Relaxed structures from a DFT study of the aqueous half-reaction [Ir(NH3)(H2O)5]⁴⁺ + e⁻ ⇌ [Ir(NH3)(H2O)5]³⁺

They can include metastable forms and fragments. Learned potentials proposed many of the starting structures.

A dissolved species (13 H, 1 Ir, 1 N and 5 O atoms, charge +4, doublet), relaxed in B3LYP-D4 in a continuum of water:
20
pbc="F F F"
Ir -0.085 0.007 0.07
N 1.536 1.276 0.176
H 1.308 2.111 0.733
H 1.832 1.595 -0.757
H 2.343 0.818 0.62
O -0.289 0.058 2.044
O 0.035 -0.066 -1.909
O -1.309 1.567 -0.065
O -1.746 -1.263 0.032
O 1.13 -1.556 0.238
H 0.49 0.1 2.638
H -0.973 -0.52 2.441
H 0.9 -0.043 -2.369
H -0.566 -0.689 -2.369
H -1.057 2.347 -0.604
H -2.271 1.407 -0.162
H -2.478 -0.946 -0.532
H -1.557 -2.177 -0.258
H 0.752 -2.46 0.234
H 2.005 -1.566 -0.203

A dissolved species (13 H, 1 Ir, 1 N and 5 O atoms, charge +4, doublet), relaxed in B3LYP-D4 in a continuum of water:
20
pbc="F F F"
Ir 0.098 -0.062 -0.006
N -0.74 0.342 1.832
H -0.126 0.014 2.591
H -1.65 -0.125 1.944
H -0.887 1.352 1.965
O 1.881 0.511 0.653
O 1.016 -0.504 -1.83
O 0.511 -1.921 0.561
O -0.279 1.795 -0.616
O -1.676 -0.656 -0.678
H -0.107 2.004 -1.558
H 1.972 1.292 1.238
H 0.934 -2.516 -0.093
H -2.486 -0.162 -0.431
H 0.459 -0.967 -2.486
H -1.101 2.251 -0.335
H 2.647 0.465 0.044
H 1.406 0.267 -2.288
H -1.75 -0.948 -1.61
H -0.124 -2.433 1.105

A dissolved species (13 H, 1 Ir, 1 N and 5 O atoms, charge +4, doublet), relaxed in B3LYP-D4 in a continuum of water:
20
pbc="F F F"
Ir 0.064 0.031 0.044
N -1.475 -1.24 -0.47
H -2.019 -0.867 -1.261
H -2.129 -1.38 0.313
H -1.123 -2.166 -0.751
O -1.125 1.606 -0.161
O 0.631 0.179 -1.85
O 1.641 1.282 0.608
O -0.436 -0.063 1.961
O 1.297 -1.508 0.268
H 2.371 1.34 -0.039
H -1.984 1.557 -0.63
H 1.154 0.967 -2.11
H -0.903 -0.839 2.335
H 0.958 -2.401 0.485
H 2.143 -1.356 0.74
H 0.207 0.278 2.618
H 0.06 -0.1 -2.595
H -0.712 2.479 -0.325
H 1.383 2.2 0.821

A dissolved species (13 H, 1 Ir, 1 N and 5 O atoms, charge +4, doublet), relaxed in B3LYP-D4 in a continuum of water:
20
pbc="F F F"
Ir 0.039 0.039 0.066
N -1.449 -1.289 -0.376
H -1.508 -1.437 -1.394
H -2.361 -0.933 -0.059
H -1.283 -2.204 0.065
O -1.34 1.537 -0.168
O 0.488 0.119 -1.847
O 1.486 1.38 0.509
O -0.442 -0.11 1.964
O 1.34 -1.519 0.341
H 2.429 1.15 0.384
H -1.138 2.159 -0.896
H 1.304 -0.304 -2.187
H -1.243 0.311 2.339
H 2.217 -1.256 0.686
H 1.505 -2.062 -0.457
H -0.124 -0.853 2.52
H 0.203 0.863 -2.418
H -1.465 2.085 0.634
H 1.344 2.324 0.294

A dissolved species (13 H, 1 Ir, 1 N and 5 O atoms, charge +4, doublet), relaxed in B3LYP-D4 in a continuum of water:
20
pbc="F F F"
Ir 0.101 0.02 0.045
N -0.379 -1.738 -0.914
H -1.279 -2.116 -0.586
H 0.34 -2.455 -0.743
H -0.448 -1.608 -1.932
O -0.401 1.051 -1.577
O 0.633 -1.008 1.658
O -1.747 0.192 0.75
O 0.657 1.796 0.997
O 1.972 -0.099 -0.609
H 2.169 -0.422 -1.513
H -2.518 -0.079 0.209
H -0.387 2.03 -1.543
H 0.155 -1.824 1.916
H 0.59 1.777 1.972
H 2.569 0.648 -0.391
H -1.139 0.758 -2.152
H 0.166 2.589 0.707
H -1.963 1.013 1.24
H 0.909 -0.526 2.465

A dissolved species (13 H, 1 Ir, 1 N and 5 O atoms, charge +4, doublet), relaxed in B3LYP-D4 in a continuum of water:
20
pbc="F F F"
Ir 0.06 0.091 -0.016
N -0.996 -0.239 1.72
H -0.586 -1.008 2.268
H -0.991 0.601 2.314
H -1.978 -0.48 1.529
O 1.17 0.502 -1.739
O 0.778 -1.76 0.074
O -1.471 -0.517 -1.124
O 1.607 0.737 1.046
O -0.618 1.956 -0.099
H 2.416 1.003 0.56
H -1.542 2.163 0.153
H 1.358 -2.079 -0.649
H -1.341 -0.572 -2.094
H 1.812 -0.185 -2.003
H -0.35 2.521 -0.853
H 0.217 -2.499 0.389
H 0.643 0.713 -2.534
H 1.858 0.307 1.89
H -2.047 -1.254 -0.832

A dissolved species (13 H, 1 Ir, 1 N and 5 O atoms, charge +4, doublet), relaxed in B3LYP-D4 in a continuum of water:
20
pbc="F F F"
Ir -0.051 -0.061 -0.013
N 0.605 1.799 0.595
H -0.048 2.544 0.32
H 0.712 1.839 1.618
H 1.521 2.024 0.181
O -0.761 -1.941 -0.588
O 1.636 -0.885 0.627
O 0.718 0.202 -1.821
O -1.765 0.688 -0.673
O -0.854 -0.38 1.774
H -1.477 -1.131 1.871
H -2.148 1.51 -0.301
H 2.443 -0.36 0.811
H 0.885 -0.592 -2.371
H -0.292 -2.698 -0.184
H 1.397 0.883 -2.013
H -1.148 0.362 2.342
H -0.776 -2.104 -1.551
H -2.487 0.062 -0.892
H 1.888 -1.761 0.266

A dissolved species (13 H, 1 Ir, 1 N and 5 O atoms, charge +4, doublet), relaxed in B3LYP-D4 in a continuum of water:
20
pbc="F F F"
Ir -0.078 0.036 -0.009
N 1.21 -1.168 -1.038
H 1.215 -0.936 -2.041
H 2.172 -1.053 -0.689
H 0.949 -2.158 -0.932
O -1.367 1.192 1.044
O -1.387 -0.173 -1.454
O 1.29 0.231 1.388
O -0.787 -1.651 0.912
O 0.655 1.675 -1
H -1.758 0.826 1.862
H -1.166 2.14 1.175
H -1.375 0.393 -2.254
H -1.911 -0.99 -1.59
H 1.74 1.09 1.532
H 1.285 -0.315 2.201
H -1.697 -1.901 0.654
H -0.783 -1.596 1.889
H 0.186 2.51 -0.796
H 1.607 1.847 -0.852

A dissolved species with 12 outer waters (37 H, 1 Ir, 1 N and 17 O atoms, charge +4, doublet), relaxed in B3LYP-D4 in a continuum of water:
56
pbc="F F F"
Ir -0.582 0.686 -0.211
N -2.306 -0.359 -0.673
H -3 0.259 -1.116
H -2.73 -0.772 0.17
H -2.11 -1.128 -1.323
O -1.613 2.413 -0.208
O -0.319 0.945 -2.171
O 1.175 1.703 0.287
O -0.911 0.479 1.736
O 0.477 -0.962 -0.251
H 1.947 1.423 -0.299
H -2.435 2.426 -0.807
H 0.371 1.641 -2.432
H -1.525 -0.297 1.997
H 0.018 -1.876 -0.427
H 1.296 -1.032 0.395
H -0.093 0.526 2.356
H -0.16 0.071 -2.724
H -1.029 3.214 -0.388
H 1.068 2.675 0.141
O 2.725 -1.417 -2.461
H 3.403 -1.677 -3.106
H 2.775 -2.089 -1.761
O 0.181 -1.156 -3.455
H -0.367 -1.888 -3.128
H 1.098 -1.354 -3.138
O 0.323 4.102 -0.643
H 0.424 5.05 -0.465
H 0.728 3.915 -1.52
O 2.4 -1.064 1.358
H 2.054 -0.544 2.126
H 2.558 -1.96 1.695
O -0.706 -3.135 -0.715
H -0.14 -3.803 -1.131
H -1.006 -3.525 0.144
O 0.649 -0.652 5.642
H -0.295 -0.67 5.867
H 0.931 -1.579 5.699
O -1.576 -3.941 1.747
H -2.242 -4.648 1.768
H -0.876 -4.236 2.353
O -2.565 -1.421 2.119
H -3.15 -1.374 2.891
H -2.22 -2.347 2.079
O 3.103 1.084 -1.38
H 4.019 1.183 -1.079
H 3.03 0.172 -1.758
O 1.455 2.76 -2.759
H 2.25 2.29 -2.413
H 1.623 2.942 -3.697
O -3.686 2.134 -1.707
H -4.516 2.537 -1.403
H -3.583 2.415 -2.631
O 1.151 0.466 3.251
H 1.541 1.338 3.423
H 0.968 0.057 4.141
